Relaxed point defects in TlCaI3 (Pnma)

Each is one defect in a periodic cell, named by the atoms that it adds and removes. Nearby atoms may have rearranged, and its site needn't be the most stable one. Unless it was free, the lattice is the bulk crystal's, which may come from another functional.

Na in place of one Ca atom (Ca11I36NaTl12, charge -1), relaxed in r2SCAN+rVV10:
60
Lattice="10.0198 0 0 0 13.6257 0 0 0 17.0216" pbc="T T T"
I 1.598 3.444 0.641
I 1.61 7.939 0.551
I 1.6 12.439 0.634
Ca 6.82 3.381 0.788
Ca 6.867 7.944 0.809
Ca 6.83 12.506 0.794
I 4.944 1.126 1.88
I 4.947 5.687 1.858
I 4.946 10.203 1.859
Tl 1.245 1.124 3.204
Tl 1.129 5.645 3.244
Tl 1.133 10.232 3.241
I 8.307 3.414 3.495
I 8.296 7.946 3.52
I 8.311 12.47 3.502
I 3.322 3.418 5.017
I 3.336 7.938 5.022
I 3.308 12.468 5.015
Tl 6.181 1.128 5.118
Tl 6.147 5.664 5.19
Tl 6.131 10.217 5.193
I 9.958 1.132 6.657
I 9.958 5.684 6.674
I 9.957 10.21 6.669
Ca 1.86 3.405 7.701
Ca 1.878 7.949 7.709
Ca 1.861 12.49 7.708
I 6.612 3.405 7.942
I 6.606 12.481 7.948
I 6.595 7.945 7.955
I 3.442 1.139 9.075
I 3.443 5.666 9.086
I 3.438 10.225 9.101
Ca 8.187 1.13 9.311
Ca 8.188 5.68 9.317
Ca 8.186 10.21 9.312
I 0.086 3.414 10.347
I 0.085 12.474 10.342
I 0.097 7.949 10.355
Tl 3.923 7.948 11.842
Tl 3.756 3.366 11.934
Tl 3.791 12.542 11.934
I 6.729 1.135 12.006
I 6.736 5.676 12.005
I 6.731 10.209 12
I 1.637 1.133 13.504
I 1.694 5.7 13.525
I 1.71 10.198 13.52
Tl 8.86 3.363 13.731
Tl 8.843 7.951 13.729
Tl 8.874 12.525 13.748
I 5.101 3.413 15.17
I 5.091 7.941 15.192
I 5.113 12.465 15.173
Na 3.141 1.12 16.206
Ca 3.176 5.624 16.22
Ca 3.18 10.253 16.22
I 8.482 1.135 16.489
I 8.445 5.674 16.472
I 8.45 10.208 16.48

Na in place of one Ca atom (Ca11I36NaTl12, charge +1), loosely relaxed in r2SCAN+rVV10:
60
Lattice="10.0198 0 0 0 13.6257 0 0 0 17.0216" pbc="T T T"
I 1.614 7.831 0.481
I 1.624 12.523 0.536
Ca 6.801 3.333 0.876
Ca 6.81 7.91 0.888
Ca 6.826 12.414 0.896
I 4.785 5.566 1.808
I 4.876 10.166 1.905
I 4.932 1.1 1.992
Tl 1.137 10.246 3.207
Tl 1.222 0.99 3.339
Tl 1.134 5.747 3.415
I 8.401 3.396 3.476
I 8.299 7.903 3.563
I 8.362 12.461 3.553
I 3.291 3.385 5.047
I 3.3 7.915 4.989
I 3.276 12.47 5.032
Tl 6.225 1.153 5.216
Tl 6.109 5.625 5.225
Tl 6.134 10.213 5.245
I 9.955 10.238 6.628
I 9.933 1.162 6.675
I 9.94 5.64 6.675
Ca 1.822 7.954 7.68
Ca 1.819 12.519 7.738
Ca 1.853 3.392 7.754
I 6.615 7.937 7.925
I 6.567 3.411 8.02
I 6.579 12.504 7.984
I 3.465 10.228 8.999
I 3.443 5.706 9.059
I 3.404 1.129 9.182
Ca 8.199 1.14 9.336
Ca 8.204 5.685 9.322
Ca 8.234 10.233 9.26
I 0.104 7.969 10.365
I 0.094 12.522 10.446
I 0.076 3.404 10.473
Tl 4.041 3.595 11.707
Tl 4.132 12.296 11.709
Tl 3.762 8.069 11.773
I 6.663 1.11 12.009
I 6.621 5.836 11.963
I 6.762 10.124 11.95
I 1.782 5.803 13.409
I 1.677 10.346 13.532
Tl 8.312 3.56 13.71
Tl 9.058 7.987 13.827
Tl 8.589 12.33 13.796
I 1.531 1.793 14.145
I 5.169 3.398 15.137
I 5.223 8.062 15.134
I 5.238 12.259 15.113
Ca 3.371 5.796 16.007
Ca 3.142 10.219 16.234
Na 3.667 0.83 16.313
I 8.311 1.053 16.458
I 1.402 3.13 16.545
I 8.462 5.636 16.599
I 8.532 10.152 16.627

Na in place of one Ca atom (Ca11I36NaTl12, atomic moments summing to 0.7 μB), relaxed in r2SCAN+rVV10:
60
Lattice="10.0198 0 0 0 13.6257 0 0 0 17.0216" pbc="T T T"
I 1.585 7.938 0.55
I 1.561 3.438 0.627
I 1.561 12.432 0.631
Ca 6.815 3.376 0.788
Ca 6.87 7.941 0.813
Ca 6.815 12.509 0.791
I 4.938 5.68 1.846
I 4.937 10.203 1.842
I 4.919 1.129 1.858
Tl 1.235 1.126 3.25
Tl 1.133 5.656 3.286
Tl 1.127 10.221 3.29
I 8.316 3.406 3.485
I 8.304 7.944 3.518
I 8.308 12.471 3.492
I 3.309 3.415 5
I 3.32 7.939 5.008
I 3.305 12.468 5.003
Tl 6.175 1.126 5.121
Tl 6.15 5.663 5.198
Tl 6.14 10.223 5.201
I 9.961 1.129 6.65
I 9.956 5.68 6.666
I 9.956 10.212 6.668
Ca 1.857 3.402 7.7
Ca 1.871 7.945 7.709
Ca 1.862 12.488 7.702
I 6.6 3.401 7.925
I 6.585 7.948 7.943
I 6.595 12.486 7.934
I 3.44 1.137 9.077
I 3.438 5.663 9.091
I 3.436 10.222 9.101
Ca 8.183 1.132 9.296
Ca 8.175 5.678 9.302
Ca 8.176 10.212 9.303
I 0.074 3.416 10.34
I 0.084 7.945 10.349
I 0.079 12.473 10.333
Tl 3.916 7.938 11.819
Tl 3.776 3.362 11.909
Tl 3.769 12.525 11.905
I 6.73 1.132 12.005
I 6.729 5.674 12.007
I 6.727 10.211 12.007
I 1.624 1.132 13.487
I 1.692 5.693 13.514
I 1.693 10.188 13.514
Tl 8.873 3.354 13.689
Tl 8.847 7.946 13.681
Tl 8.879 12.528 13.687
I 5.099 3.405 15.176
I 5.105 7.941 15.193
I 5.101 12.465 15.176
Na 3.112 1.111 16.187
Ca 3.179 5.63 16.208
Ca 3.177 10.243 16.209
I 8.497 1.128 16.475
I 8.467 5.663 16.466
I 8.46 10.218 16.464
